Relaxed surfaces of Hf8ON2 (C2/m)

Miller indices refer to the conventional cell with roughly a = 10.1 Å, b = 7.6 Å, c = 4.8 Å, beta = 91.1°. A slab's termination, or an adsorbate's site, needn't be the most stable one. Unless it was free, the lattice is the bulk crystal's, which may come from another functional.

A (001) slab with H added as an adsorbate (HHf32N8O4), relaxed in RPBE with the first 23 atoms held:
45
Lattice="6.3739 0 0 -2.8682 12.2563 0 0 0 24.7723" pbc="T T F"
O -2.784 12.212 6.461
Hf -0.258 1.782 7.406
N 4.938 3.659 7.438
Hf 0.425 4.879 7.446
N 0.265 9.766 7.446
Hf 2.135 11.017 7.38
Hf 1.499 7.95 7.464
Hf -1.047 11.561 7.472
Hf 3.693 5.469 7.583
Hf 3.064 2.434 7.72
Hf -1.591 8.499 7.716
Hf 4.391 0.551 9.86
Hf 1.27 1.118 9.858
N 3.084 2.367 9.934
Hf 1.894 4.223 9.899
Hf -0.254 6.68 9.872
Hf 3.007 7.265 9.898
Hf 3.628 10.348 9.871
Hf 5.008 3.646 9.98
N -1.552 8.501 9.951
Hf 0.359 9.766 9.965
O 3.437 12.197 11.118
O 1.668 6.072 11.154
Hf 2.975 2.353 12.286
N 4.892 3.644 12.337
Hf -1.619 8.482 12.299
N 0.286 9.776 12.329
Hf -0.275 1.798 12.38
Hf 0.316 4.911 12.411
Hf 3.57 5.452 12.4
Hf 1.492 7.932 12.41
Hf 2.093 11.025 12.388
Hf -1.025 11.583 12.38
Hf 4.892 3.598 14.543
Hf 0.291 9.777 14.548
Hf 4.338 0.555 14.725
Hf 1.198 1.079 14.829
N 3.036 2.32 14.796
Hf -0.212 6.698 14.802
N -1.55 8.482 14.814
Hf 3.605 10.301 14.806
Hf 1.834 4.192 14.853
Hf 2.984 7.197 14.891
O 1.508 6.024 15.809
H 3.22 12.145 15.794

A (001) slab with H added as an adsorbate (HHf32N8O4), relaxed in RPBE with the first 23 atoms held:
45
Lattice="6.3739 0 0 -2.8682 12.2563 0 0 0 24.7723" pbc="T T F"
O -2.784 12.212 6.461
Hf -0.258 1.782 7.406
N 4.938 3.659 7.438
Hf 0.425 4.879 7.446
N 0.265 9.766 7.446
Hf 2.135 11.017 7.38
Hf 1.499 7.95 7.464
Hf -1.047 11.561 7.472
Hf 3.693 5.469 7.583
Hf 3.064 2.434 7.72
Hf -1.591 8.499 7.716
Hf 4.391 0.551 9.86
Hf 1.27 1.118 9.858
N 3.084 2.367 9.934
Hf 1.894 4.223 9.899
Hf -0.254 6.68 9.872
Hf 3.007 7.265 9.898
Hf 3.628 10.348 9.871
Hf 5.008 3.646 9.98
N -1.552 8.501 9.951
Hf 0.359 9.766 9.965
O 3.437 12.197 11.118
O 1.668 6.072 11.154
Hf 2.967 2.365 12.286
N 4.89 3.639 12.35
Hf -1.614 8.482 12.306
N 0.272 9.77 12.336
Hf -0.288 1.789 12.374
Hf 0.325 4.906 12.423
Hf 3.573 5.455 12.403
Hf 1.486 7.934 12.412
Hf 2.083 11.016 12.357
Hf -1.024 11.585 12.391
Hf 4.905 3.578 14.562
Hf 0.321 9.803 14.578
Hf 4.295 0.502 14.716
Hf 1.188 1.125 14.83
N 3.049 2.321 14.821
Hf -0.207 6.719 14.81
N -1.547 8.506 14.814
Hf 3.54 10.282 14.809
Hf 1.854 4.212 14.867
Hf 2.989 7.203 14.886
O 1.511 6.038 15.816
H 1.704 10.919 15.77

A (001) slab with N added as an adsorbate (Hf32N9O4), relaxed in RPBE with the first 23 atoms held:
45
Lattice="6.3739 0 0 -2.8682 12.2563 0 0 0 24.7723" pbc="T T F"
O -2.784 12.212 6.461
Hf -0.258 1.782 7.406
N 4.938 3.659 7.438
Hf 0.425 4.879 7.446
N 0.265 9.766 7.446
Hf 2.135 11.017 7.38
Hf 1.499 7.95 7.464
Hf -1.047 11.561 7.472
Hf 3.693 5.469 7.583
Hf 3.064 2.434 7.72
Hf -1.591 8.499 7.716
Hf 4.391 0.551 9.86
Hf 1.27 1.118 9.858
N 3.084 2.367 9.934
Hf 1.894 4.223 9.899
Hf -0.254 6.68 9.872
Hf 3.007 7.265 9.898
Hf 3.628 10.348 9.871
Hf 5.008 3.646 9.98
N -1.552 8.501 9.951
Hf 0.359 9.766 9.965
O 3.437 12.197 11.118
O 1.668 6.072 11.154
Hf -0.336 1.771 12.349
Hf 2.941 2.403 12.278
N 4.886 3.642 12.342
Hf -1.648 8.537 12.301
N 0.307 9.766 12.339
Hf 0.349 4.857 12.423
Hf 3.605 5.477 12.434
Hf 1.452 7.889 12.393
Hf 2.173 10.946 12.388
Hf -0.971 11.616 12.429
Hf 4.907 3.536 14.568
Hf 0.358 9.732 14.564
Hf 4.092 0.505 14.658
Hf 1.105 1.257 14.839
Hf -0.266 6.698 14.793
N -1.533 8.542 14.829
Hf 3.759 10.427 14.842
N 2.991 2.383 14.859
Hf 1.882 4.304 14.883
Hf 2.906 7.368 14.912
N -0.732 11.6 14.894
O 1.504 6.113 15.819

A (001) slab with N added as an adsorbate (Hf32N9O4), relaxed in RPBE with the first 23 atoms held:
45
Lattice="6.3739 0 0 -2.8682 12.2563 0 0 0 24.7723" pbc="T T F"
O -2.784 12.212 6.461
Hf -0.258 1.782 7.406
N 4.938 3.659 7.438
Hf 0.425 4.879 7.446
N 0.265 9.766 7.446
Hf 2.135 11.017 7.38
Hf 1.499 7.95 7.464
Hf -1.047 11.561 7.472
Hf 3.693 5.469 7.583
Hf 3.064 2.434 7.72
Hf -1.591 8.499 7.716
Hf 4.391 0.551 9.86
Hf 1.27 1.118 9.858
N 3.084 2.367 9.934
Hf 1.894 4.223 9.899
Hf -0.254 6.68 9.872
Hf 3.007 7.265 9.898
Hf 3.628 10.348 9.871
Hf 5.008 3.646 9.98
N -1.552 8.501 9.951
Hf 0.359 9.766 9.965
O 3.437 12.197 11.118
O 1.668 6.072 11.154
Hf 2.98 2.37 12.292
N 4.896 3.641 12.334
Hf -1.651 8.506 12.307
N 0.27 9.773 12.327
Hf -0.278 1.793 12.359
Hf 0.337 4.889 12.408
Hf 3.59 5.467 12.409
Hf 1.468 7.921 12.393
Hf 2.082 11.013 12.381
Hf -1.045 11.59 12.396
Hf 4.925 3.597 14.532
Hf 0.279 9.73 14.524
Hf 4.37 0.55 14.799
N 3.074 2.377 14.83
Hf -0.237 6.683 14.79
N -1.545 8.471 14.825
Hf 1.135 1.146 14.912
Hf 1.865 4.23 14.866
Hf 2.945 7.264 14.889
Hf 3.581 10.364 14.888
O 1.506 6.057 15.81
N 3.224 12.189 15.772
